Relaxed point defects in In2TeS2 (I41md)

Each is one defect in a periodic cell, named by the atoms that it adds and removes. Nearby atoms may have rearranged, and its site needn't be the most stable one. Unless it was free, the lattice is the bulk crystal's, which may come from another functional.

S in place of one In atom (In19S21Te10, charge +1), loosely relaxed in r2SCAN+rVV10:
50
Lattice="0 0 -10.926 11.2949 3.765 -5.463 3.765 -11.2949 -5.463" pbc="T T T"
In 13.199 -3.64 -19.217
Te 11.309 -7.594 -18.157
S 13.1 -3.793 -16.757
S 9.394 -3.785 -16.605
In 11.233 -5.496 -16.433
In 11.254 -2.057 -16.373
In 11.559 2.058 -16.306
Te 7.665 -7.64 -15.538
S 3.671 -9.337 -14.35
S 11.329 -5.681 -13.954
S 3.776 -5.719 -13.922
S 11.325 -1.83 -13.903
S 11.255 1.903 -13.862
In 5.578 -7.498 -13.808
In 13.156 -7.408 -13.798
In 5.585 0.098 -13.661
In 9.651 -7.582 -13.627
In 9.57 0.016 -13.647
Te 7.559 -3.799 -12.742
S 5.665 -7.634 -11.347
S 9.369 -7.551 -11.181
S 13.538 -7.186 -11.217
S 9.422 -0.078 -11.175
S 5.756 0.033 -11.183
S 2.134 -0.194 -11.089
In 7.49 -5.867 -10.959
In 7.533 -9.309 -10.93
In 7.524 -1.756 -10.923
In 7.643 1.681 -10.842
Te 3.638 -3.838 -10.051
Te 11.112 -3.75 -10.017
S 7.534 -9.451 -8.465
S 7.403 -5.688 -8.497
S 7.415 -1.952 -8.457
S 7.725 1.972 -8.361
In 5.712 -3.817 -8.297
In 9.11 -3.821 -8.144
In 1.694 -3.682 -8.136
Te 3.885 -0.018 -7.31
Te 11.09 0.054 -7.186
Te 2.627 -7.551 -6.876
S 5.599 -3.89 -5.818
S 1.918 -3.617 -5.674
S 3.704 -9.475 -5.505
In 3.898 -2.017 -5.457
In 3.657 -5.407 -5.45
Te 7.592 0.12 -4.591
Te 0.215 -0.077 -4.539
S 3.981 -1.862 -3.005
In 2.181 -0.115 -2.599

Te in place of one In atom (In19S20Te11, charge +1), relaxed in r2SCAN+rVV10:
50
Lattice="0 0 -10.926 11.2949 3.765 -5.463 3.765 -11.2949 -5.463" pbc="T T T"
In 13.22 -3.712 -19.23
Te 11.318 -7.592 -18.176
S 13.099 -3.812 -16.754
S 9.411 -3.783 -16.652
In 11.229 -5.509 -16.428
In 11.273 -2.071 -16.389
In 11.336 1.954 -16.351
Te 7.49 -7.535 -15.427
S 3.761 -9.341 -14.042
S 3.677 -5.652 -13.892
S 11.254 -5.707 -13.949
S 11.295 -1.832 -13.927
S 11.217 1.866 -13.9
In 13.104 -7.403 -13.775
In 9.537 -0.028 -13.661
In 9.597 -7.64 -13.628
In 5.468 -7.395 -13.579
In 5.538 0.106 -13.636
Te 7.54 -3.793 -12.746
S 13.635 -7.2 -11.264
S 9.351 -7.583 -11.171
S 2.092 -0.447 -11.18
S 9.409 -0.083 -11.188
S 5.738 0.047 -11.168
S 5.639 -7.501 -11.142
In 7.446 -9.256 -10.866
In 7.561 -5.822 -10.923
In 7.507 -1.748 -10.93
In 7.647 1.688 -10.865
Te 11.167 -3.774 -10.072
Te 3.669 -3.803 -10.043
S 7.496 -5.664 -8.465
S 7.429 -1.951 -8.472
S 7.417 -9.511 -8.406
S 7.688 1.952 -8.38
In 5.748 -3.846 -8.281
In 9.176 -3.769 -8.191
In 1.685 -3.706 -8.16
Te 11.023 -0.023 -7.263
Te 3.815 0.075 -7.297
Te 2.991 -7.401 -7.101
S 5.638 -3.832 -5.803
S 1.937 -3.576 -5.707
Te 4.275 -9.439 -5.535
In 3.928 -1.985 -5.525
In 3.689 -5.356 -5.425
Te 0.116 -0.09 -4.6
Te 7.532 0.122 -4.581
S 3.997 -1.9 -3.059
In 2.125 -0.265 -2.736

In in place of one S atom (In21S19Te10, charge +1), loosely relaxed in r2SCAN+rVV10:
50
Lattice="0 0 -10.926 11.2949 3.765 -5.463 3.765 -11.2949 -5.463" pbc="T T T"
In 13.208 -3.349 -19.113
In 14.528 -6.711 -18.162
Te 11.405 -7.537 -18.025
S 9.418 -3.796 -16.752
S 13.11 -3.641 -16.679
In 11.142 -1.966 -16.413
In 11.292 -5.398 -16.297
In 11.38 2.163 -16.333
Te 7.762 -7.405 -15.675
In 5.485 -7.878 -14.104
S 3.919 -5.769 -14.042
S 11.255 -1.781 -13.955
S 11.317 -5.557 -13.833
S 11.323 1.883 -13.846
In 9.582 -7.45 -13.677
In 5.531 0.085 -13.68
In 9.541 0.06 -13.64
In 13.014 -7.356 -13.417
Te 7.415 -3.767 -12.846
S 5.582 -7.734 -11.57
S 9.247 -7.48 -11.234
S 5.736 0.036 -11.201
S 9.405 -0.043 -11.179
In 7.273 -5.872 -11.104
S 2.019 -0.021 -11.148
In 7.499 -9.291 -11.027
S 13.446 -7.279 -10.976
In 7.53 -1.759 -11.008
In 7.597 1.677 -10.731
Te 3.723 -3.66 -10.094
Te 11.363 -3.996 -10.038
Te 11.253 3.406 -9.781
S 7.361 -5.669 -8.62
S 7.519 -9.411 -8.547
S 7.615 -1.981 -8.548
In 9.204 -3.955 -8.312
In 5.778 -3.707 -8.29
S 7.59 2.017 -8.287
In 1.763 -3.799 -8.205
Te 3.838 -7.576 -7.356
Te 3.627 -0.068 -7.334
Te 11.181 0.12 -7.233
S 5.636 -3.727 -5.821
S 1.947 -3.833 -5.746
In 3.847 -5.511 -5.599
In 3.762 -2.074 -5.47
In 4.163 -9.37 -5.216
Te 7.563 0.156 -4.584
S 3.846 -1.819 -3.014
In 2.134 0.014 -2.681

In in place of one S atom (In21S19Te10, charge +3), relaxed in r2SCAN+rVV10:
50
Lattice="0 0 -10.926 11.2949 3.765 -5.463 3.765 -11.2949 -5.463" pbc="T T T"
In 13.293 -3.484 -19.159
Te 11.835 -7.539 -18.256
S 9.567 -3.759 -16.747
S 13.286 -3.807 -16.737
In 11.383 -5.471 -16.468
In 11.4 -2.044 -16.455
In 11.274 2.022 -16.517
In 3.745 -9.653 -15.831
Te 7.293 -7.558 -15.411
S 11.206 -5.661 -14.002
S 11.382 -1.891 -14.007
S 11.246 1.728 -14.008
S 3.638 -5.409 -13.917
In 5.503 0.111 -13.883
In 9.517 -7.579 -13.81
In 9.513 -0.207 -13.768
In 12.928 -7.424 -13.599
In 5.933 -6.224 -13.446
In 3.708 -10.785 -12.988
Te 7.748 -3.961 -12.657
S 5.707 0.164 -11.393
S 9.389 -7.748 -11.31
S 9.368 -0.247 -11.309
S 5.66 -7.288 -11.201
In 7.318 -9.174 -11.093
S 13.198 -7.56 -11.143
S 1.817 -0.011 -11.124
In 7.303 -1.731 -11.012
In 7.741 1.644 -10.99
In 7.773 -5.942 -10.66
Te 3.818 -3.766 -10.053
Te 11.372 -3.808 -10.108
Te 11.266 3.54 -9.949
S 7.511 -9.336 -8.613
S 7.497 -1.897 -8.556
S 7.55 1.937 -8.549
S 7.641 -5.586 -8.266
In 9.301 -3.651 -8.277
In 1.793 -3.834 -8.245
In 5.835 -3.779 -8.2
Te 3.114 0.036 -7.363
Te 11.297 -0.034 -7.37
Te 3.751 -7.703 -6.881
S 1.803 -3.807 -5.782
S 5.499 -3.571 -5.756
In 3.765 -5.383 -5.486
In 3.515 -1.996 -5.476
Te 7.57 -0.056 -4.735
S 3.718 -1.709 -3.035
In 2.064 0.186 -2.657

In in place of one S atom (In21S19Te10, charge -1), relaxed in r2SCAN+rVV10:
50
Lattice="0 0 -10.926 11.2949 3.765 -5.463 3.765 -11.2949 -5.463" pbc="T T T"
In 13.274 -4.148 -19.552
Te 11.643 -7.489 -18.123
S 13.12 -3.784 -16.969
S 9.453 -3.714 -16.691
In 11.373 -2.021 -16.532
In 11.293 -5.408 -16.375
In 11.333 2.132 -16.36
Te 7.884 -7.401 -15.705
In 5.551 -7.992 -14.11
S 3.777 -6 -14.021
S 11.316 -1.812 -14.032
S 11.402 -5.586 -13.904
S 11.289 1.855 -13.873
In 9.627 -7.416 -13.661
In 5.527 0.026 -13.678
In 9.558 -0.032 -13.663
In 13.029 -7.461 -13.521
Te 7.342 -3.67 -12.753
In 3.687 -10.252 -12.683
S 5.721 -7.588 -11.515
S 9.364 -7.443 -11.203
S 5.659 0.048 -11.207
S 9.324 0.052 -11.205
S 13.248 -7.482 -11.079
S 1.846 0.097 -11.056
In 7.543 -9.201 -10.964
In 7.427 -5.789 -11.03
In 7.518 -1.684 -10.885
In 7.447 1.782 -10.855
Te 3.718 -3.691 -10.07
Te 11.017 -3.394 -10.146
Te 11.357 3.386 -9.767
S 7.578 -9.401 -8.487
S 7.439 -5.584 -8.548
S 7.405 -1.868 -8.425
S 7.561 1.979 -8.388
In 1.748 -3.777 -8.19
In 5.725 -3.751 -8.219
In 9.16 -3.727 -8.231
Te 3.793 -7.605 -7.326
Te 11.339 0.119 -7.281
Te 3.735 -0.062 -7.196
S 1.923 -3.825 -5.731
S 5.587 -3.801 -5.749
In 3.778 -5.589 -5.493
In 3.749 -2.112 -5.376
In 3.73 -9.352 -5.08
Te 7.548 0.023 -4.589
S 3.794 -1.822 -2.922
In 2.126 0.083 -2.561

In in place of one S atom (In21S19Te10, charge -3), relaxed in r2SCAN+rVV10:
50
Lattice="0 0 -10.926 11.2949 3.765 -5.463 3.765 -11.2949 -5.463" pbc="T T T"
In 13.182 -4.306 -19.251
Te 12.074 -7.251 -18.258
S 12.945 -3.791 -16.693
S 9.285 -3.493 -16.658
In 10.928 -5.477 -16.355
In 11.309 -2.001 -16.447
In 11.383 2.151 -16.368
Te 8.379 -7.227 -15.895
In 5.701 -8.112 -14.099
S 3.777 -6.16 -13.914
S 11.511 -5.638 -13.871
S 11.135 -1.908 -13.934
S 11.455 1.71 -13.914
In 13.066 -7.61 -13.689
In 5.516 -0.048 -13.697
In 9.776 -7.454 -13.577
In 9.558 0.043 -13.604
In 3.828 -10.403 -13.025
Te 7.439 -3.657 -12.708
S 5.666 -7.522 -11.333
S 13.208 -7.601 -11.232
S 9.343 -7.456 -11.162
S 5.537 -0.007 -11.239
S 9.225 0.153 -11.185
S 1.86 0.133 -11.149
In 7.406 -5.784 -10.991
In 7.202 1.994 -11.05
In 7.463 -9.167 -10.931
In 7.47 -1.593 -10.883
Te 3.723 -3.724 -10.037
Te 11.121 -3.122 -9.961
S 7.584 -9.458 -8.476
S 7.575 -5.558 -8.509
S 7.562 1.879 -8.488
S 7.263 -1.86 -8.437
In 5.717 -3.885 -8.179
In 9.146 -3.557 -8.198
In 1.781 -4.136 -8.147
Te 3.634 -7.314 -7.445
Te 3.83 -0.008 -7.205
Te 11.426 0.11 -7.248
S 1.89 -3.808 -5.688
S 5.569 -3.836 -5.706
In 3.738 -2.117 -5.458
In 3.713 -5.603 -5.333
In 3.573 -9.307 -5.22
Te 7.561 0.05 -4.566
Te 0.133 -0.273 -4.485
S 3.798 -1.9 -2.993
In 2.123 -0.002 -2.629

In in place of one S atom (In21S19Te10, charge +2, atomic moments summing to 0.6 μB), relaxed in r2SCAN+rVV10:
50
Lattice="0 0 -10.926 11.2949 3.765 -5.463 3.765 -11.2949 -5.463" pbc="T T T"
In 13.593 -4.106 -19.384
Te 11.689 -7.564 -18.224
S 13.317 -3.926 -16.883
S 9.629 -3.638 -16.75
In 11.613 -2.04 -16.589
In 11.346 -5.451 -16.463
In 11.262 2.121 -16.425
Te 7.293 -7.502 -15.42
S 11.445 -1.879 -14.11
S 11.194 -5.672 -13.995
S 3.521 -5.613 -13.972
In 5.515 0.111 -13.866
S 11.208 1.762 -13.943
In 9.492 -7.577 -13.805
In 9.549 -0.24 -13.821
In 12.876 -7.464 -13.553
In 5.859 -6.205 -13.471
In 3.662 -10.738 -12.698
Te 7.69 -3.958 -12.701
S 9.338 -0.27 -11.352
S 5.679 0.127 -11.375
S 9.39 -7.742 -11.302
S 5.68 -7.267 -11.2
In 7.316 -9.168 -11.057
S 13.145 -7.506 -11.105
In 7.29 -1.76 -11.009
S 1.739 0.177 -11.011
In 7.704 1.618 -10.983
In 7.795 -5.91 -10.683
Te 11.34 -3.742 -10.116
Te 3.829 -3.724 -10.025
Te 11.278 3.412 -9.752
S 7.519 -9.338 -8.575
S 7.482 -1.895 -8.554
S 7.501 1.909 -8.539
S 7.675 -5.565 -8.279
In 9.339 -3.614 -8.274
In 1.773 -3.776 -8.239
In 5.845 -3.793 -8.159
Te 3.186 0.018 -7.298
Te 11.499 0.115 -7.33
Te 3.799 -7.554 -7.213
S 1.779 -3.778 -5.775
S 5.472 -3.635 -5.715
In 3.679 -5.435 -5.519
In 3.536 -2.014 -5.423
In 3.594 -9.422 -5.144
Te 7.559 -0.051 -4.744
S 3.74 -1.721 -2.973
In 2.098 0.177 -2.537

In in place of one S atom (In21S19Te10, charge -2, atomic moments summing to 0.6 μB), relaxed in r2SCAN+rVV10:
50
Lattice="0 0 -10.926 11.2949 3.765 -5.463 3.765 -11.2949 -5.463" pbc="T T T"
In 13.256 -4.191 -19.37
Te 11.901 -7.39 -18.19
S 12.996 -3.862 -16.796
S 9.346 -3.542 -16.672
In 11.385 -2.039 -16.463
In 10.955 -5.491 -16.363
In 11.329 2.128 -16.396
Te 8.35 -7.345 -15.892
In 5.62 -8.046 -14.107
S 3.755 -6.026 -13.979
S 11.243 -1.841 -13.962
S 11.461 -5.6 -13.882
S 11.328 1.8 -13.922
In 13.06 -7.516 -13.651
In 5.528 -0.009 -13.716
In 9.736 -7.433 -13.564
In 9.53 -0.007 -13.639
In 3.724 -10.35 -12.829
Te 7.425 -3.677 -12.711
S 5.7 -7.529 -11.351
S 13.194 -7.567 -11.195
S 5.57 -0.003 -11.246
S 9.206 0.154 -11.219
S 9.364 -7.455 -11.147
S 1.811 0.115 -11.085
In 7.431 -5.786 -10.974
In 7.172 1.949 -10.953
In 7.491 -9.174 -10.927
In 7.49 -1.623 -10.895
Te 11.084 -3.331 -10.091
Te 3.733 -3.762 -10.044
S 7.591 -9.421 -8.464
S 7.543 -5.548 -8.498
S 7.586 1.933 -8.461
S 7.334 -1.856 -8.442
In 1.737 -3.878 -8.184
In 5.74 -3.821 -8.189
In 9.178 -3.597 -8.214
Te 3.745 -7.515 -7.382
Te 11.412 0.076 -7.261
Te 3.866 -0.023 -7.182
S 1.919 -3.801 -5.726
S 5.581 -3.843 -5.725
In 3.73 -5.613 -5.439
In 3.768 -2.119 -5.412
In 3.572 -9.348 -5.169
Te 7.551 0.018 -4.609
Te 0.131 -0.316 -4.404
S 3.798 -1.85 -2.957
In 2.134 0.06 -2.567

In in place of one Te atom (In21S20Te9, charge +1), relaxed in r2SCAN+rVV10:
50
Lattice="0 0 -10.926 11.2949 3.765 -5.463 3.765 -11.2949 -5.463" pbc="T T T"
In 13.308 -3.8 -19.161
Te 11.186 -7.525 -18.228
S 13.121 -3.784 -16.68
S 9.434 -3.755 -16.635
In 11.283 -5.504 -16.404
In 11.264 -2.086 -16.318
In 11.4 2.231 -16.291
Te 7.496 -7.26 -15.561
S 3.769 -9.341 -14.108
S 11.448 -5.844 -13.969
S 3.685 -5.665 -13.904
S 11.258 -1.69 -13.868
In 5.462 -7.485 -13.762
S 11.382 2.018 -13.829
In 12.812 -7.999 -13.702
In 9.455 -7.379 -13.668
In 5.573 0.045 -13.736
In 9.61 0.237 -13.595
Te 7.767 -3.695 -12.683
S 1.835 0.181 -11.388
S 5.708 -7.534 -11.3
S 5.695 -0.086 -11.272
S 13.18 -7.595 -11.239
S 9.376 -7.483 -11.199
S 9.375 0.276 -11.082
In 7.568 -9.243 -11.019
In 7.523 -5.792 -10.929
In 7.619 -1.674 -10.855
In 7.275 1.803 -10.881
Te 11.253 -3.761 -10.032
Te 3.757 -3.723 -9.999
In 11.221 1.903 -9.43
S 7.441 -9.594 -8.582
S 7.502 -5.656 -8.462
S 7.543 -1.929 -8.41
S 7.03 1.778 -8.429
In 5.806 -3.801 -8.217
In 9.231 -3.818 -8.193
In 1.737 -3.649 -8.156
Te 3.457 -7.364 -7.344
Te 3.866 -0.04 -7.31
Te 11.908 0.08 -7.057
S 5.589 -3.853 -5.765
In 3.644 -9.508 -5.674
S 1.877 -3.563 -5.65
In 3.66 -5.444 -5.42
In 3.924 -2.005 -5.441
Te 7.651 0.215 -4.57
S 4.132 -1.997 -2.985
In 2.167 -0.355 -2.929

In in place of one Te atom (In21S20Te9, charge +3), relaxed in r2SCAN+rVV10:
50
Lattice="0 0 -10.926 11.2949 3.765 -5.463 3.765 -11.2949 -5.463" pbc="T T T"
In 13.276 -3.623 -19.102
Te 11.235 -7.465 -18.38
S 9.46 -3.808 -16.64
S 13.163 -3.731 -16.635
In 11.367 -5.502 -16.503
In 11.26 -2.121 -16.275
In 11.436 2.201 -16.288
Te 7.483 -7.348 -15.516
S 11.616 -5.921 -14.081
In 5.862 -0.202 -14.118
S 3.56 -9.322 -14.026
In 12.965 -8.056 -13.872
S 3.806 -5.637 -13.791
S 11.249 -1.815 -13.813
In 9.587 0.079 -13.754
S 11.273 1.933 -13.835
In 5.435 -7.633 -13.686
In 9.549 -7.363 -13.701
Te 7.546 -3.774 -12.75
S 5.649 -0.113 -11.576
S 13.224 -7.69 -11.411
S 9.109 0.143 -11.277
S 5.667 -7.623 -11.205
S 9.388 -7.416 -11.247
In 7.113 1.875 -11.078
In 7.606 -9.216 -11.034
In 7.433 -5.822 -10.919
In 7.473 -1.832 -10.871
S 1.747 0.391 -10.82
Te 11.242 -3.569 -10.015
Te 3.702 -3.706 -9.904
In 10.926 1.192 -9.626
S 8.101 -9.4 -8.592
S 7.146 1.781 -8.613
S 7.446 -5.606 -8.444
S 7.508 -1.885 -8.432
In 9.209 -3.806 -8.196
In 1.648 -3.724 -8.101
In 5.775 -3.738 -8.13
Te 3.754 0.06 -7.398
Te 3.459 -7.257 -7.258
Te 11.987 0.054 -7.042
S 5.45 -3.591 -5.68
In 3.378 -9.398 -5.578
S 1.717 -3.573 -5.551
In 3.612 -1.85 -5.511
In 3.773 -5.396 -5.285
Te 7.872 -0.11 -4.952
S 3.865 -1.807 -3.035
In 3.154 0.228 -1.779

In in place of one Te atom (In21S20Te9, charge -1), loosely relaxed in r2SCAN+rVV10:
50
Lattice="0 0 -10.926 11.2949 3.765 -5.463 3.765 -11.2949 -5.463" pbc="T T T"
In 13.351 -3.803 -19.113
Te 11.158 -7.554 -18.144
S 13.145 -3.851 -16.645
S 9.457 -3.752 -16.625
In 11.341 2.115 -16.457
In 11.242 -5.528 -16.308
In 11.334 -2.076 -16.342
Te 7.634 -7.506 -15.399
S 3.788 -9.389 -13.989
In 13.284 -7.678 -13.991
S 11.264 1.857 -13.96
S 3.781 -5.72 -13.884
S 11.389 -5.704 -13.884
S 11.276 -1.821 -13.881
In 5.534 -7.571 -13.67
In 9.524 0.025 -13.661
In 9.707 -7.515 -13.558
In 5.37 -0.026 -13.567
Te 7.56 -3.766 -12.67
S 13.22 -7.572 -11.336
S 1.857 0.053 -11.314
S 5.727 -7.599 -11.196
S 9.335 0.066 -11.188
In 3.784 -11.251 -11.116
S 9.428 -7.47 -11.099
S 5.639 -0.067 -11.108
In 7.527 -5.83 -10.878
In 7.54 -1.705 -10.875
In 7.654 -9.25 -10.825
In 7.407 1.719 -10.823
Te 11.292 -3.805 -9.989
Te 3.746 -3.747 -9.986
S 7.569 -9.399 -8.388
S 7.498 -5.616 -8.412
S 7.545 -1.932 -8.413
S 7.487 1.841 -8.382
In 5.792 -3.757 -8.17
In 9.251 -3.791 -8.164
In 1.697 -3.735 -8.173
Te 3.641 -7.45 -7.25
Te 11.449 -0.051 -7.233
Te 3.91 0.029 -7.224
S 5.609 -3.772 -5.703
S 1.911 -3.675 -5.709
In 3.731 -9.626 -5.566
In 3.732 -5.443 -5.413
In 3.818 -1.997 -5.386
Te 7.44 -0.044 -4.479
S 3.699 -1.851 -2.956
In 1.791 0.096 -3.042

In in place of one Te atom (In21S20Te9, charge -3), relaxed in r2SCAN+rVV10:
50
Lattice="0 0 -10.926 11.2949 3.765 -5.463 3.765 -11.2949 -5.463" pbc="T T T"
In 13.316 -3.845 -19.028
Te 11.122 -7.427 -18.027
In 11.31 2.015 -16.67
S 13.155 -3.757 -16.604
S 9.387 -3.717 -16.607
In 11.262 -1.672 -16.479
In 11.257 -5.324 -16.22
Te 7.554 -7.504 -15.396
S 11.332 1.676 -14.165
S 3.767 -9.428 -13.895
In 13.243 -7.541 -13.867
S 3.746 -5.738 -13.873
S 11.275 -5.633 -13.797
S 11.249 -2.024 -13.685
In 9.612 -0.139 -13.705
In 5.479 -7.596 -13.636
In 9.654 -7.495 -13.603
In 5.434 0.006 -13.61
Te 7.461 -3.771 -12.658
S 1.888 0.01 -11.253
S 5.712 -7.597 -11.167
S 13.199 -7.535 -11.23
S 9.323 0.058 -11.228
S 9.391 -7.487 -11.13
S 5.67 0.002 -11.137
In 7.514 -5.834 -10.873
In 7.52 -1.685 -10.888
In 7.614 -9.266 -10.819
In 7.484 1.774 -10.824
In 11.27 2.825 -10.541
Te 3.797 -3.911 -9.991
Te 11.288 -3.82 -9.948
S 7.584 -9.413 -8.391
S 7.527 -5.637 -8.411
S 7.527 -1.948 -8.433
S 7.465 1.896 -8.378
In 1.669 -3.993 -8.248
In 5.81 -3.795 -8.155
Te 11.339 0.74 -8.151
In 9.269 -3.793 -8.101
Te 3.827 -7.536 -7.18
Te 3.961 0.012 -7.202
S 1.967 -3.762 -5.779
S 5.612 -3.771 -5.695
In 3.774 -9.695 -5.457
In 3.774 -5.489 -5.399
In 3.766 -2.018 -5.381
Te 7.496 -0.051 -4.508
In 1.798 -0.011 -2.956
S 3.816 -1.866 -2.944

In in place of one Te atom (In21S20Te9, charge +2, atomic moments summing to 0.6 μB), relaxed in r2SCAN+rVV10:
50
Lattice="0 0 -10.926 11.2949 3.765 -5.463 3.765 -11.2949 -5.463" pbc="T T T"
In 13.325 -3.785 -19.141
Te 11.23 -7.537 -18.275
S 13.146 -3.795 -16.662
S 9.443 -3.788 -16.629
In 11.306 -5.523 -16.441
In 11.276 -2.14 -16.289
In 11.403 2.223 -16.279
Te 7.555 -7.34 -15.557
S 3.773 -9.341 -14.079
S 11.515 -5.829 -13.999
S 3.718 -5.657 -13.872
S 11.259 -1.707 -13.852
In 5.488 -7.493 -13.768
S 11.346 2.013 -13.828
In 12.899 -7.938 -13.709
In 9.528 -7.385 -13.669
In 5.515 0.072 -13.719
In 9.59 0.203 -13.624
Te 7.67 -3.68 -12.696
S 13.213 -7.578 -11.275
S 5.707 -7.529 -11.305
S 5.659 -0.056 -11.254
S 1.82 0.195 -11.348
S 9.383 -7.465 -11.211
S 9.339 0.234 -11.1
In 7.57 -9.225 -11.046
In 7.51 -5.78 -10.933
In 7.257 1.816 -10.916
In 7.532 -1.704 -10.828
Te 3.735 -3.73 -9.968
Te 11.283 -3.716 -10.032
In 11.213 1.585 -9.562
S 7.395 -9.546 -8.597
S 7.525 -5.648 -8.46
S 7.541 -1.939 -8.388
S 7.194 1.793 -8.449
In 5.815 -3.824 -8.195
In 9.256 -3.812 -8.195
In 1.712 -3.645 -8.14
Te 3.867 0 -7.371
Te 3.49 -7.329 -7.341
Te 11.841 0.054 -7.048
S 5.576 -3.831 -5.737
In 3.637 -9.454 -5.636
S 1.87 -3.513 -5.61
In 3.961 -1.95 -5.485
In 3.674 -5.443 -5.375
Te 7.596 0.166 -4.559
S 3.998 -1.943 -3.012
In 2.112 -0.266 -2.857
